Relaxed structures: Im-3m Li(110) on Pnma Nb2C(201)

16 cells of Li(110) on 3 of Nb2C(201), with [1-1-5] along [010]; the film is strained by +3.5% and −3.1% in the plane and −0.9% along its normal. The learned potential PET-MAD placed the film on the substrate, for up to three pairs of terminations. DFT then relaxed up to 6 Å on each side of the interface, with the rest of the substrate held and the rest of the film rigid, and the same atoms of each slab alone.

The interface (C48Li80Nb96), relaxed in r2SCAN+rVV10:
224
Lattice="9.2636 0 0 0 14.7813 0 0 0 40.32" pbc="T T F"
Nb 0.78 3.397 7.337
Nb 3.868 3.397 7.337
Nb 6.956 3.397 7.337
Nb 2.32 1.047 8.457
Nb 5.407 1.047 8.457
Nb 8.495 1.047 8.457
C 0.774 14.281 8.643
C 3.862 14.281 8.643
C 6.95 14.281 8.643
C 2.323 3.234 8.768
C 5.41 3.234 8.768
C 8.498 3.234 8.768
Nb 2.321 5.355 9.101
Nb 5.409 5.355 9.101
Nb 8.497 5.355 9.101
Nb 2.318 12.942 9.126
Nb 5.406 12.942 9.126
Nb 8.494 12.942 9.126
Nb 0.779 3.066 10.254
Nb 3.867 3.066 10.254
Nb 6.954 3.066 10.254
Nb 0.773 10.455 10.285
Nb 3.861 10.455 10.285
Nb 6.949 10.455 10.285
C 2.319 8.971 10.486
C 5.407 8.971 10.486
C 8.495 8.971 10.486
C 0.776 5.262 10.572
C 3.864 5.262 10.572
C 6.951 5.262 10.572
Nb 0.777 7.527 10.847
Nb 3.865 7.527 10.847
Nb 6.952 7.527 10.847
Nb 0.772 0.186 10.876
Nb 3.86 0.186 10.876
Nb 6.948 0.186 10.876
Nb 2.317 12.556 11.986
Nb 5.405 12.556 11.986
Nb 8.493 12.556 11.986
Nb 2.32 5.093 12.094
Nb 5.408 5.093 12.094
Nb 8.496 5.093 12.094
C 0.773 11.032 12.348
C 3.861 11.032 12.348
C 6.949 11.032 12.348
C 2.315 14.76 12.381
C 5.403 14.76 12.381
C 8.491 14.76 12.381
Nb 2.315 2.154 12.748
Nb 5.403 2.154 12.748
Nb 8.491 2.154 12.748
Nb 2.32 9.545 12.725
Nb 5.407 9.545 12.725
Nb 8.495 9.545 12.725
Nb 0.772 7.117 13.889
Nb 3.86 7.117 13.889
Nb 6.948 7.117 13.889
Nb 0.772 14.531 13.863
Nb 3.86 14.531 13.863
Nb 6.948 14.531 13.863
C 0.772 1.919 14.246
C 3.86 1.919 14.246
C 6.948 1.919 14.246
C 2.316 5.626 14.257
C 5.404 5.626 14.257
C 8.492 5.626 14.257
Nb 0.772 11.629 14.498
Nb 3.86 11.629 14.498
Nb 6.948 11.629 14.498
Nb 0.772 4.132 14.616
Nb 3.86 4.132 14.616
Nb 6.948 4.132 14.616
Nb 2.316 9.205 15.651
Nb 5.404 9.205 15.651
Nb 8.492 9.205 15.651
Nb 2.316 1.708 15.768
Nb 5.404 1.708 15.768
Nb 8.492 1.708 15.768
C 0.772 7.711 16.01
C 3.86 7.711 16.01
C 6.948 7.711 16.01
C 2.316 11.418 16.02
C 5.404 11.418 16.02
C 8.492 11.418 16.02
Nb 2.316 6.22 16.378
Nb 5.404 6.22 16.378
Nb 8.492 6.22 16.378
Nb 2.316 13.587 16.404
Nb 5.404 13.587 16.404
Nb 8.492 13.587 16.404
Nb 0.773 11.186 17.524
Nb 3.859 11.186 17.525
Nb 6.947 11.184 17.524
Nb 0.779 3.789 17.552
Nb 3.87 3.79 17.554
Nb 6.956 3.789 17.556
C 2.325 2.299 17.935
C 5.412 2.302 17.939
C 8.5 2.301 17.938
C 0.777 13.354 17.907
C 3.862 13.354 17.909
C 6.949 13.352 17.907
Nb 0.768 8.282 18.19
Nb 3.854 8.281 18.191
Nb 6.942 8.28 18.19
Nb 0.78 0.784 18.302
Nb 3.871 0.784 18.304
Nb 6.957 0.784 18.295
Nb 2.321 5.832 19.397
Nb 5.411 5.83 19.408
Nb 8.496 5.832 19.396
Nb 2.321 13.148 19.42
Nb 5.406 13.148 19.419
Nb 8.498 13.145 19.412
C 2.309 8.079 19.703
C 5.397 8.078 19.704
C 8.487 8.079 19.702
C 0.785 4.364 19.752
C 3.871 4.364 19.766
C 6.96 4.366 19.779
Nb 2.337 2.887 20.001
Nb 5.423 2.887 20.011
Nb 8.512 2.888 20.009
Nb 2.308 10.271 20.093
Nb 5.39 10.269 20.085
Nb 8.492 10.268 20.085
Nb 6.935 0.422 21.138
Nb 0.764 0.444 21.156
Nb 3.851 0.446 21.17
Nb 0.769 7.927 21.187
Nb 3.85 7.922 21.188
Nb 6.944 7.931 21.182
C 0.76 10.082 21.633
C 3.837 10.08 21.627
C 6.93 10.082 21.607
C 2.325 13.819 21.627
C 5.41 13.813 21.63
C 8.504 13.811 21.605
Li 0.729 4.899 21.752
Li 3.811 4.913 21.785
Li 6.942 4.89 21.835
Nb 0.805 12.305 21.895
Nb 3.894 12.301 21.885
Nb 6.982 12.295 21.867
Li 7.833 2.348 22.964
Li 1.839 2.478 23.032
Nb 5.385 9.797 23.049
Li 4.81 2.553 23.084
Nb 2.295 9.765 23.075
Nb 8.453 9.831 23.058
Li 2.231 6.645 23.509
Li 5.407 6.783 23.5
Li 8.482 6.874 23.523
Li 8.503 14.382 23.597
Li 2.28 14.498 23.597
Li 5.394 14.511 23.603
Li 9.116 4.18 24.499
Li 2.94 12.09 24.457
Li 6.139 12.079 24.471
Li 0.035 12.003 24.611
Li 4.362 4.97 25.631
Li 6.712 8.278 25.57
Li 0.318 8.51 25.613
Li 6.291 2.516 25.747
Li 3.514 7.934 25.666
Li 3.72 0.884 25.822
Li 9.254 1.53 25.832
Li 2.261 3.258 25.961
Li 7.23 5.491 25.957
Li 4.767 10.269 25.975
Li 7.068 14.315 26.121
Li 1.146 5.942 26.215
Li 7.695 10.871 26.239
Li 1.891 10.518 26.25
Li 1.251 13.776 26.262
Li 4.426 13.02 26.373
Li 1.605 0.905 28.464
Li 7.395 1.829 28.464
Li 3.921 2.753 28.464
Li 0.447 3.677 28.464
Li 6.237 4.6 28.464
Li 2.763 5.524 28.464
Li 8.553 6.448 28.464
Li 5.079 7.372 28.464
Li 1.605 8.296 28.464
Li 7.395 9.22 28.464
Li 3.921 10.143 28.464
Li 0.447 11.067 28.464
Li 6.237 11.991 28.464
Li 2.763 12.915 28.464
Li 8.553 13.839 28.464
Li 5.079 14.763 28.464
Li 3.338 0.436 30.854
Li 9.128 1.36 30.854
Li 5.654 2.283 30.854
Li 2.181 3.207 30.854
Li 7.97 4.131 30.854
Li 4.497 5.055 30.854
Li 1.023 5.979 30.854
Li 6.812 6.903 30.854
Li 3.338 7.826 30.854
Li 9.128 8.75 30.854
Li 5.654 9.674 30.854
Li 2.181 10.598 30.854
Li 7.97 11.522 30.854
Li 4.497 12.446 30.854
Li 1.023 13.369 30.854
Li 6.812 14.293 30.854
Li 1.597 0.907 33.187
Li 7.387 1.831 33.187
Li 3.913 2.755 33.187
Li 0.439 3.679 33.187
Li 6.229 4.603 33.187
Li 2.755 5.526 33.187
Li 8.545 6.45 33.187
Li 5.071 7.374 33.187
Li 1.597 8.298 33.187
Li 7.387 9.222 33.187
Li 3.913 10.146 33.187
Li 0.439 11.069 33.187
Li 6.229 11.993 33.187
Li 2.755 12.917 33.187
Li 8.545 13.841 33.187
Li 5.071 14.765 33.187

The strained slab of Im-3m Li(110) alone (Li80), relaxed in r2SCAN+rVV10:
80
Lattice="9.2636 0 0 0 14.7813 0 0 0 23.04" pbc="T T F"
Li 1.664 0.868 6.801
Li 7.454 1.791 6.801
Li 3.98 2.715 6.801
Li 0.506 3.639 6.801
Li 6.296 4.563 6.801
Li 2.822 5.487 6.801
Li 8.612 6.41 6.801
Li 5.138 7.334 6.801
Li 1.664 8.258 6.801
Li 7.454 9.182 6.801
Li 3.98 10.106 6.801
Li 0.506 11.03 6.801
Li 6.296 11.954 6.801
Li 2.822 12.877 6.801
Li 8.612 13.801 6.801
Li 5.138 14.725 6.801
Li 3.406 0.398 9.132
Li 9.196 1.322 9.132
Li 5.722 2.245 9.132
Li 2.249 3.169 9.132
Li 8.038 4.093 9.132
Li 4.564 5.017 9.132
Li 1.091 5.941 9.132
Li 6.88 6.865 9.132
Li 3.406 7.788 9.132
Li 9.196 8.712 9.132
Li 5.722 9.636 9.132
Li 2.249 10.56 9.132
Li 8.038 11.484 9.132
Li 4.564 12.408 9.132
Li 1.091 13.331 9.132
Li 6.88 14.255 9.132
Li 1.672 0.865 11.516
Li 7.462 1.788 11.516
Li 3.988 2.712 11.516
Li 0.514 3.636 11.516
Li 6.304 4.56 11.516
Li 2.83 5.484 11.516
Li 8.62 6.408 11.516
Li 5.146 7.331 11.516
Li 1.672 8.255 11.516
Li 7.462 9.179 11.516
Li 3.988 10.103 11.516
Li 0.514 11.027 11.516
Li 6.304 11.951 11.516
Li 2.83 12.874 11.516
Li 8.62 13.798 11.516
Li 5.146 14.722 11.516
Li 3.406 0.395 13.906
Li 9.196 1.319 13.906
Li 5.722 2.243 13.906
Li 2.248 3.167 13.906
Li 8.038 4.091 13.906
Li 4.564 5.014 13.906
Li 1.09 5.938 13.906
Li 6.88 6.862 13.906
Li 3.406 7.786 13.906
Li 9.196 8.71 13.906
Li 5.722 9.634 13.906
Li 2.248 10.557 13.906
Li 8.038 11.481 13.906
Li 4.564 12.405 13.906
Li 1.09 13.329 13.906
Li 6.88 14.253 13.906
Li 1.664 0.867 16.239
Li 7.454 1.79 16.239
Li 3.98 2.714 16.239
Li 0.506 3.638 16.239
Li 6.296 4.562 16.239
Li 2.822 5.486 16.239
Li 8.612 6.41 16.239
Li 5.138 7.333 16.239
Li 1.664 8.257 16.239
Li 7.454 9.181 16.239
Li 3.98 10.105 16.239
Li 0.506 11.029 16.239
Li 6.296 11.953 16.239
Li 2.822 12.877 16.239
Li 8.612 13.8 16.239
Li 5.138 14.724 16.239

The interface (C48Li80Nb96), relaxed in r2SCAN+rVV10:
224
Lattice="9.2636 0 0 0 14.7813 0 0 0 38.4" pbc="T T F"
Nb 2.318 1.125 7.09
Nb 5.406 1.125 7.09
Nb 8.494 1.125 7.09
Nb 2.324 8.263 7.169
Nb 5.411 8.263 7.169
Nb 8.499 8.263 7.169
C 0.774 14.369 7.171
C 3.862 14.369 7.171
C 6.95 14.369 7.171
C 2.31 3.259 7.388
C 5.398 3.259 7.388
C 8.486 3.259 7.388
Nb 2.318 12.983 7.646
Nb 5.406 12.983 7.646
Nb 8.494 12.983 7.646
Nb 2.315 5.391 7.678
Nb 5.403 5.391 7.678
Nb 8.491 5.391 7.678
Nb 0.771 10.494 8.728
Nb 3.859 10.494 8.728
Nb 6.947 10.494 8.728
Nb 0.769 3.071 8.807
Nb 3.857 3.071 8.807
Nb 6.945 3.071 8.807
C 0.771 5.253 9.11
C 3.859 5.253 9.11
C 6.947 5.253 9.11
C 2.315 9.012 9.149
C 5.403 9.012 9.149
C 8.491 9.012 9.149
Nb 0.773 0.202 9.42
Nb 3.861 0.202 9.42
Nb 6.949 0.202 9.42
Nb 0.773 7.47 9.436
Nb 3.861 7.47 9.436
Nb 6.949 7.47 9.436
Nb 2.316 12.563 10.506
Nb 5.404 12.563 10.506
Nb 8.492 12.563 10.506
Nb 2.316 5.086 10.651
Nb 5.404 5.086 10.651
Nb 8.492 5.086 10.651
C 0.771 11.045 10.844
C 3.859 11.045 10.844
C 6.947 11.045 10.844
C 2.315 14.761 10.931
C 5.403 14.761 10.931
C 8.491 14.761 10.931
Nb 2.317 9.563 11.223
Nb 5.405 9.563 11.223
Nb 8.493 9.563 11.223
Nb 2.316 2.16 11.287
Nb 5.404 2.16 11.287
Nb 8.492 2.16 11.287
Nb 0.772 7.117 12.436
Nb 3.86 7.117 12.436
Nb 6.948 7.117 12.436
Nb 0.772 14.531 12.41
Nb 3.86 14.531 12.41
Nb 6.948 14.531 12.41
C 0.772 1.919 12.793
C 3.86 1.919 12.793
C 6.948 1.919 12.793
C 2.316 5.626 12.804
C 5.404 5.626 12.804
C 8.492 5.626 12.804
Nb 0.772 11.629 13.046
Nb 3.86 11.629 13.046
Nb 6.948 11.629 13.046
Nb 0.772 4.132 13.163
Nb 3.86 4.132 13.163
Nb 6.948 4.132 13.163
Nb 2.316 9.205 14.198
Nb 5.404 9.205 14.198
Nb 8.492 9.205 14.198
Nb 2.316 1.708 14.316
Nb 5.404 1.708 14.316
Nb 8.492 1.708 14.316
C 0.772 7.711 14.557
C 3.86 7.711 14.557
C 6.948 7.711 14.557
C 2.316 11.418 14.568
C 5.404 11.418 14.568
C 8.492 11.418 14.568
Nb 2.316 6.22 14.925
Nb 5.404 6.22 14.925
Nb 8.492 6.22 14.925
Nb 2.316 13.587 14.951
Nb 5.404 13.587 14.951
Nb 8.492 13.587 14.951
Nb 6.946 3.767 16.132
Nb 0.771 11.183 16.065
Nb 3.862 11.183 16.065
Nb 6.948 11.18 16.068
Nb 0.779 3.777 16.162
Nb 3.853 3.776 16.165
C 5.397 2.288 16.509
C 8.498 2.288 16.505
C 0.774 13.35 16.457
C 3.863 13.352 16.456
C 6.949 13.352 16.457
C 2.316 2.288 16.557
Nb 0.772 8.284 16.717
Nb 3.863 8.285 16.718
Nb 6.948 8.312 16.717
Nb 0.776 0.78 16.87
Nb 3.857 0.781 16.873
Nb 6.946 0.779 16.854
Nb 5.399 5.876 17.865
Nb 8.496 5.877 17.864
Nb 2.318 5.868 17.958
Nb 2.323 13.117 17.966
Nb 5.408 13.113 17.968
Nb 8.495 13.113 17.965
C 6.947 4.372 18.215
C 2.318 8.127 18.235
C 8.496 8.121 18.248
C 0.776 4.385 18.307
C 3.857 4.383 18.311
C 5.404 8.12 18.251
Nb 5.402 2.882 18.638
Nb 8.494 2.881 18.625
Nb 2.319 10.293 18.616
Nb 5.41 10.281 18.637
Nb 8.488 10.28 18.638
Nb 2.316 2.917 18.709
Nb 0.789 0.346 19.694
Nb 3.882 0.347 19.705
Nb 6.967 0.367 19.692
Nb 6.953 7.881 19.714
Nb 0.791 7.955 19.708
Nb 3.845 7.954 19.709
C 0.771 10.108 20.071
C 3.861 10.109 20.072
C 6.951 10.076 20.084
C 2.337 13.732 20.167
C 5.428 13.742 20.176
C 8.507 13.742 20.172
Nb 0.286 5.168 20.318
Nb 4.339 5.16 20.331
Nb 6.942 4.901 20.351
Nb 0.786 12.232 20.465
Nb 3.887 12.228 20.493
Nb 6.967 12.234 20.452
Li 0.014 2.574 21.316
Li 4.629 2.546 21.405
Li 2.305 9.837 21.432
Li 5.394 9.807 21.446
Li 8.482 9.851 21.493
Li 6.97 2.289 21.622
Li 2.311 2.061 21.651
Li 2.349 14.176 22.149
Li 5.425 14.423 22.138
Li 8.563 14.394 22.136
Li 2.269 4.558 22.223
Li 5.521 7.077 22.205
Li 2.343 7.154 22.174
Li 8.486 7.047 22.258
Li 8.414 4.282 23.343
Li 5.285 4.416 23.275
Li 5.983 11.681 23.293
Li 2.376 11.619 23.472
Li 8.749 11.814 23.648
Li 3.903 9.279 24.092
Li 3.668 1.016 24.177
Li 0.263 1.758 24.182
Li 0.664 8.959 24.201
Li 6.863 9.137 24.15
Li 6.288 2.11 24.382
Li 3.934 6.495 24.411
Li 1.014 6.031 24.486
Li 4.366 13.158 24.521
Li 7.21 14.26 24.535
Li 2.69 3.562 24.572
Li 7.046 6.42 24.608
Li 1.253 13.957 24.603
Li 5.408 0.157 26.793
Li 1.935 1.08 26.793
Li 7.724 2.004 26.793
Li 4.25 2.928 26.793
Li 0.777 3.852 26.793
Li 6.566 4.776 26.793
Li 3.092 5.699 26.793
Li 8.882 6.623 26.793
Li 5.408 7.547 26.793
Li 1.935 8.471 26.793
Li 7.724 9.395 26.793
Li 4.25 10.319 26.793
Li 0.777 11.242 26.793
Li 6.566 12.166 26.793
Li 3.092 13.09 26.793
Li 8.882 14.014 26.793
Li 3.668 0.611 29.183
Li 0.194 1.535 29.183
Li 5.984 2.459 29.183
Li 2.51 3.382 29.183
Li 8.3 4.306 29.183
Li 4.826 5.23 29.183
Li 1.352 6.154 29.183
Li 7.142 7.078 29.183
Li 3.668 8.002 29.183
Li 0.194 8.925 29.183
Li 5.984 9.849 29.183
Li 2.51 10.773 29.183
Li 8.3 11.697 29.183
Li 4.826 12.621 29.183
Li 1.352 13.545 29.183
Li 7.142 14.468 29.183
Li 5.4 0.158 31.516
Li 1.926 1.082 31.516
Li 7.716 2.006 31.516
Li 4.242 2.93 31.516
Li 0.768 3.854 31.516
Li 6.558 4.778 31.516
Li 3.084 5.701 31.516
Li 8.874 6.625 31.516
Li 5.4 7.549 31.516
Li 1.926 8.473 31.516
Li 7.716 9.397 31.516
Li 4.242 10.321 31.516
Li 0.768 11.244 31.516
Li 6.558 12.168 31.516
Li 3.084 13.092 31.516
Li 8.874 14.016 31.516

The interface (C48Li80Nb96), relaxed in r2SCAN+rVV10:
224
Lattice="9.2636 0 0 0 14.7813 0 0 0 38.4" pbc="T T F"
Nb 0.767 10.342 7.077
Nb 3.855 10.342 7.077
Nb 6.943 10.342 7.077
Nb 0.771 3.151 7.157
Nb 3.859 3.151 7.157
Nb 6.946 3.151 7.157
C 2.312 8.837 7.263
C 5.4 8.837 7.263
C 8.488 8.837 7.263
C 0.772 5.179 7.438
C 3.86 5.179 7.438
C 6.947 5.179 7.438
Nb 0.768 0.261 7.614
Nb 3.856 0.261 7.614
Nb 6.944 0.261 7.614
Nb 0.771 7.385 7.646
Nb 3.859 7.385 7.646
Nb 6.947 7.385 7.646
Nb 2.314 12.542 8.668
Nb 5.402 12.542 8.668
Nb 8.49 12.542 8.668
Nb 2.317 5.068 8.856
Nb 5.405 5.068 8.856
Nb 8.493 5.068 8.856
C 0.769 11.017 9.072
C 3.857 11.017 9.072
C 6.944 11.017 9.072
C 2.312 14.766 9.05
C 5.4 14.766 9.05
C 8.488 14.766 9.05
Nb 2.314 2.158 9.447
Nb 5.402 2.158 9.447
Nb 8.489 2.158 9.447
Nb 2.314 9.536 9.445
Nb 5.402 9.536 9.445
Nb 8.489 9.536 9.445
Nb 0.772 7.122 10.61
Nb 3.86 7.122 10.61
Nb 6.948 7.122 10.61
Nb 0.769 14.515 10.55
Nb 3.857 14.515 10.55
Nb 6.944 14.515 10.55
C 0.771 1.919 10.979
C 3.858 1.919 10.979
C 6.946 1.919 10.979
C 2.314 5.645 11.004
C 5.402 5.645 11.004
C 8.49 5.645 11.004
Nb 0.773 11.615 11.209
Nb 3.861 11.615 11.209
Nb 6.949 11.615 11.209
Nb 0.77 4.136 11.341
Nb 3.858 4.136 11.341
Nb 6.946 4.136 11.341
Nb 2.316 9.205 12.371
Nb 5.404 9.205 12.371
Nb 8.492 9.205 12.371
Nb 2.316 1.708 12.489
Nb 5.404 1.708 12.489
Nb 8.492 1.708 12.489
C 0.772 7.711 12.73
C 3.86 7.711 12.73
C 6.948 7.711 12.73
C 2.316 11.418 12.741
C 5.404 11.418 12.741
C 8.492 11.418 12.741
Nb 2.316 6.22 13.099
Nb 5.404 6.22 13.099
Nb 8.492 6.22 13.099
Nb 2.316 13.587 13.124
Nb 5.404 13.587 13.124
Nb 8.492 13.587 13.124
Nb 0.772 3.783 14.287
Nb 3.86 3.783 14.287
Nb 6.948 3.783 14.287
Nb 0.772 11.197 14.261
Nb 3.86 11.197 14.261
Nb 6.948 11.197 14.261
C 0.772 13.366 14.644
C 3.86 13.366 14.644
C 6.948 13.366 14.644
C 2.316 2.292 14.655
C 5.404 2.292 14.655
C 8.492 2.292 14.655
Nb 0.772 8.295 14.896
Nb 3.86 8.295 14.896
Nb 6.948 8.295 14.896
Nb 0.772 0.798 15.014
Nb 3.86 0.798 15.014
Nb 6.948 0.798 15.014
Nb 2.319 5.865 16.038
Nb 5.403 5.86 16.038
Nb 8.489 5.865 16.037
Nb 2.317 13.15 16.185
Nb 5.402 13.15 16.188
Nb 8.491 13.151 16.185
C 0.772 4.371 16.382
C 3.86 4.378 16.414
C 6.947 4.378 16.412
C 2.321 8.08 16.408
C 5.405 8.075 16.41
C 8.489 8.079 16.408
Nb 2.319 2.894 16.768
Nb 5.404 2.895 16.777
Nb 8.489 2.894 16.765
Nb 5.404 10.249 16.822
Nb 2.326 10.252 16.818
Nb 8.491 10.251 16.815
Nb 0.774 0.448 17.933
Nb 3.858 0.445 17.941
Nb 6.945 0.448 17.936
Nb 0.774 7.85 17.91
Nb 3.866 7.829 17.927
Nb 6.946 7.829 17.925
C 0.779 10.022 18.343
C 6.951 10.01 18.346
C 8.489 13.758 18.347
C 3.864 10.011 18.352
C 2.317 13.749 18.354
C 5.404 13.748 18.358
Nb 0.775 5.014 18.523
Nb 3.891 4.984 18.598
Nb 6.913 4.988 18.591
Nb 0.763 12.216 18.724
Nb 6.952 12.211 18.737
Nb 3.862 12.213 18.758
Nb 2.318 2.592 19.677
Nb 5.402 2.598 19.718
Nb 8.487 2.59 19.667
Nb 2.323 9.709 19.792
Nb 5.41 9.692 19.791
Nb 8.498 9.714 19.788
C 8.52 4.875 19.935
C 2.285 4.872 19.954
C 3.858 1.131 20.11
C 6.946 1.132 20.099
C 0.772 1.151 20.101
C 5.404 4.806 20.201
Nb 2.305 6.926 20.377
Nb 8.51 6.929 20.37
Nb 2.312 14.45 20.392
Nb 5.404 14.445 20.397
Nb 8.494 14.457 20.38
Nb 5.39 6.861 20.469
Li 0.75 4.506 21.304
Li 7.226 4.604 21.345
Li 3.58 4.588 21.383
Li 1.319 11.839 21.428
Li 6.016 11.813 21.514
Li 8.297 11.878 21.482
Li 3.657 11.85 21.565
Li 7.039 1.618 22.096
Li 0.764 1.74 22.081
Li 3.812 1.679 22.105
Li 0.769 9.146 22.246
Li 5.437 3.926 22.34
Li 6.984 8.966 22.259
Li 3.889 9.092 22.252
Li 0.763 13.858 23.147
Li 0.778 6.455 23.255
Li 6.875 13.739 23.416
Li 3.779 13.878 23.372
Li 3.78 6.536 23.483
Li 6.843 6.307 23.637
Li 1.874 3.884 23.947
Li 8.074 3.667 24.146
Li 1.566 11.464 24.241
Li 7.88 11.062 24.256
Li 4.682 11.309 24.314
Li 8.76 0.966 24.511
Li 2.437 1.324 24.508
Li 5.613 1.388 24.458
Li 8.754 8.386 24.583
Li 5.605 8.659 24.625
Li 2.417 8.881 24.559
Li 4.609 4.017 24.742
Li 7.416 0.799 26.795
Li 3.942 1.723 26.795
Li 0.469 2.647 26.795
Li 6.258 3.571 26.795
Li 2.784 4.495 26.795
Li 8.574 5.419 26.795
Li 5.1 6.342 26.795
Li 1.626 7.266 26.795
Li 7.416 8.19 26.795
Li 3.942 9.114 26.795
Li 0.469 10.038 26.795
Li 6.258 10.962 26.795
Li 2.784 11.885 26.795
Li 8.574 12.809 26.795
Li 5.1 13.733 26.795
Li 1.626 14.657 26.795
Li 9.15 0.33 29.185
Li 5.676 1.254 29.185
Li 2.202 2.178 29.185
Li 7.992 3.102 29.185
Li 4.518 4.026 29.185
Li 1.044 4.949 29.185
Li 6.834 5.873 29.185
Li 3.36 6.797 29.185
Li 9.15 7.721 29.185
Li 5.676 8.645 29.185
Li 2.202 9.568 29.185
Li 7.992 10.492 29.185
Li 4.518 11.416 29.185
Li 1.044 12.34 29.185
Li 6.834 13.264 29.185
Li 3.36 14.188 29.185
Li 7.408 0.801 31.519
Li 3.934 1.725 31.519
Li 0.46 2.649 31.519
Li 6.25 3.573 31.519
Li 2.776 4.497 31.519
Li 8.566 5.421 31.519
Li 5.092 6.345 31.519
Li 1.618 7.268 31.519
Li 7.408 8.192 31.519
Li 3.934 9.116 31.519
Li 0.46 10.04 31.519
Li 6.25 10.964 31.519
Li 2.776 11.887 31.519
Li 8.566 12.811 31.519
Li 5.092 13.735 31.519
Li 1.618 14.659 31.519
